Relaxed structures from a DFT study of As on Si's site next to C on Si's site in Si (Fd-3m)

They can include metastable forms, forms that only their symmetry keeps from distorting, and reference structures, such as a clean host or a free molecule. Many lattices were held, and may come from another functional. Learned potentials proposed many of the starting structures, and made any amorphous part.

A supercell with the defect (1 As, 1 C and 214 Si atoms, charge -1), relaxed in r2SCAN:
216
Lattice="16.3327 0 0 0 0 16.3327 0 -16.3327 0" pbc="T T T"
Si 0.68 -15.655 0.684
Si 6.111 -15.662 0.68
Si 11.56 -15.652 0.698
Si 3.397 -12.938 0.681
Si 8.842 -12.931 0.685
Si 14.291 -12.921 0.698
Si 0.683 -10.204 0.686
Si 6.123 -10.211 0.678
Si 11.57 -10.204 0.684
Si 3.405 -7.489 0.664
Si 8.849 -7.484 0.678
Si 14.3 -7.471 0.68
Si 0.683 -4.761 0.674
Si 6.128 -4.767 0.663
Si 11.577 -4.758 0.679
Si 3.399 -2.044 0.674
Si 8.843 -2.045 0.685
Si 14.294 -2.041 0.683
Si 4.751 -14.301 2.049
Si 7.482 -11.571 2.045
Si 4.762 -8.852 2.037
Si 10.21 -8.843 2.044
Si 15.656 -8.846 2.041
Si 2.047 -6.132 2.026
Si 7.491 -6.123 2.037
Si 12.94 -6.111 2.049
Si 4.771 -3.408 2.026
Si 15.658 -3.402 2.044
Si 2.04 -0.687 2.044
Si 7.485 -0.684 2.043
Si 10.2 -14.29 2.056
Si 15.653 -14.296 2.05
Si 2.034 -11.593 2.056
Si 12.929 -11.561 2.055
Si 10.232 -3.395 2.055
Si 12.935 -0.681 2.05
Si 3.397 -15.668 3.419
Si 8.847 -15.662 3.417
Si 14.298 -15.66 3.415
Si 0.685 -12.973 3.443
Si 6.123 -12.942 3.404
Si 11.569 -12.931 3.413
Si 3.405 -10.226 3.401
Si 8.849 -10.211 3.404
Si 14.299 -10.208 3.415
Si 0.69 -7.494 3.395
Si 6.131 -7.493 3.396
Si 11.579 -7.485 3.403
Si 3.415 -4.776 3.381
Si 8.864 -4.767 3.399
Si 14.305 -4.759 3.417
Si 0.688 -2.051 3.412
Si 6.13 -2.053 3.397
Si 11.611 -2.048 3.441
Si 2.066 -3.426 4.747
Si 2.024 -14.368 4.834
Si 7.478 -14.301 4.776
Si 12.935 -14.295 4.771
Si 4.757 -11.592 4.77
Si 10.208 -11.569 4.772
Si 15.654 -11.586 4.778
Si 2.047 -8.861 4.756
Si 7.49 -8.852 4.765
Si 12.94 -8.839 4.775
Si 4.773 -6.134 4.754
Si 10.23 -6.119 4.769
Si 15.672 -6.132 4.753
Si 7.502 -3.408 4.756
Si 13.005 -3.386 4.832
Si 4.769 -0.7 4.758
Si 10.226 -0.682 4.779
Si 15.656 -0.688 4.78
Si 6.109 -15.668 6.13
Si 11.594 -15.66 6.147
Si 3.392 -12.961 6.136
Si 14.299 -12.954 6.146
Si 8.846 -12.938 6.13
Si 0.683 -10.214 6.128
Si 6.127 -10.226 6.122
Si 11.576 -10.208 6.129
Si 3.414 -7.506 6.113
Si 8.863 -7.489 6.122
Si 14.306 -7.471 6.128
Si 0.704 -4.774 6.111
Si 6.146 -4.776 6.112
Si 11.598 -4.755 6.134
Si 3.412 -2.065 6.115
Si 8.853 -2.044 6.128
Si 0.688 -15.78 6.237
Si 14.413 -2.053 6.237
Si 4.693 -14.368 7.503
Si 10.213 -14.295 7.491
Si 15.65 -14.332 7.515
Si 2.037 -11.583 7.49
Si 7.471 -11.593 7.493
Si 12.934 -11.573 7.491
Si 4.771 -8.861 7.48
Si 10.231 -8.833 7.492
Si 15.659 -8.843 7.486
Si 2.067 -6.136 7.461
Si 7.501 -6.132 7.48
Si 13.004 -6.058 7.499
Si 4.779 -3.426 7.461
Si 10.223 -3.398 7.49
Si 7.483 -0.687 7.487
Si 12.972 -0.676 7.517
Si 15.981 -3.296 7.594
Si 1.93 -1.012 7.597
C 1.09 -2.465 8.436
Si 3.29 -15.78 8.839
Si 8.844 -15.655 8.848
Si 6.084 -12.973 8.842
Si 3.4 -10.214 8.845
Si 8.842 -10.204 8.844
Si 14.294 -10.205 8.847
Si 0.69 -7.475 8.837
Si 6.132 -7.494 8.838
Si 11.61 -7.448 8.84
Si 3.416 -4.774 8.824
Si 8.853 -4.761 8.845
Si 14.414 -4.658 8.832
Si 6.115 -2.052 8.839
Si 14.246 -15.605 8.92
Si 0.674 -12.946 8.853
Si 11.549 -12.911 8.855
Si 11.585 -2.035 8.853
Si 1.933 -3.296 9.878
Si 2.012 -14.332 10.209
Si 7.477 -14.296 10.207
Si 12.891 -14.251 10.241
Si 4.749 -11.586 10.206
Si 10.193 -11.553 10.212
Si 15.651 -11.569 10.209
Si 2.041 -8.843 10.201
Si 7.486 -8.846 10.204
Si 12.935 -8.838 10.206
Si 4.774 -6.131 10.188
Si 10.227 -6.109 10.205
Si 15.659 -6.109 10.201
Si 7.483 -3.401 10.202
Si 12.975 -3.372 10.205
Si 4.747 -0.688 10.204
Si 10.209 -0.679 10.209
As 15.69 -0.698 10.17
Si 0.695 -4.658 11.445
Si 3.29 -2.053 11.447
Si 6.112 -15.66 11.562
Si 0.607 -15.605 11.614
Si 11.541 -15.635 11.586
Si 3.381 -12.954 11.561
Si 8.829 -12.921 11.569
Si 14.273 -12.901 11.587
Si 0.68 -10.205 11.566
Si 6.112 -10.208 11.561
Si 11.56 -10.189 11.569
Si 3.4 -7.471 11.554
Si 8.847 -7.471 11.56
Si 14.299 -7.475 11.561
Si 6.11 -4.759 11.555
Si 11.596 -4.741 11.558
Si 8.844 -2.041 11.566
Si 14.257 -1.97 11.603
Si 4.756 -14.295 12.925
Si 10.183 -14.278 12.942
Si 2.036 -11.573 12.925
Si 7.472 -11.561 12.931
Si 12.917 -11.542 12.943
Si 4.752 -8.839 12.92
Si 10.201 -8.831 12.931
Si 15.654 -8.838 12.925
Si 2.028 -6.058 12.855
Si 7.479 -6.111 12.92
Si 12.936 -6.116 12.923
Si 4.695 -3.386 12.855
Si 10.215 -3.396 12.924
Si 15.655 -3.372 12.884
Si 2.01 -0.676 12.888
Si 7.477 -0.681 12.925
Si 15.619 -14.25 12.969
Si 12.898 -0.649 12.962
Si 6.085 -2.048 14.25
Si 3.38 -15.66 14.266
Si 8.829 -15.652 14.3
Si 14.274 -15.635 14.319
Si 0.672 -12.91 14.311
Si 6.114 -12.931 14.291
Si 11.561 -12.922 14.299
Si 3.398 -10.208 14.283
Si 8.843 -10.203 14.29
Si 14.291 -10.189 14.3
Si 6.124 -7.485 14.281
Si 11.57 -7.473 14.29
Si 0.687 -7.448 14.25
Si 3.393 -4.755 14.262
Si 8.848 -4.758 14.283
Si 14.302 -4.741 14.264
Si 0.674 -2.035 14.275
Si 11.553 -2.033 14.307
Si 2.036 -14.295 15.647
Si 2.035 -8.833 15.629
Si 7.483 -8.843 15.65
Si 4.758 -6.119 15.63
Si 15.655 -6.109 15.633
Si 2.037 -3.397 15.637
Si 7.472 -3.395 15.628
Si 12.936 -3.396 15.645
Si 4.749 -0.682 15.634
Si 7.471 -14.29 15.66
Si 12.918 -14.278 15.677
Si 4.755 -11.569 15.652
Si 10.202 -11.563 15.658
Si 15.647 -11.553 15.667
Si 12.929 -8.831 15.659
Si 10.208 -6.115 15.652
Si 10.195 -0.675 15.665
Si 15.651 -0.678 15.651
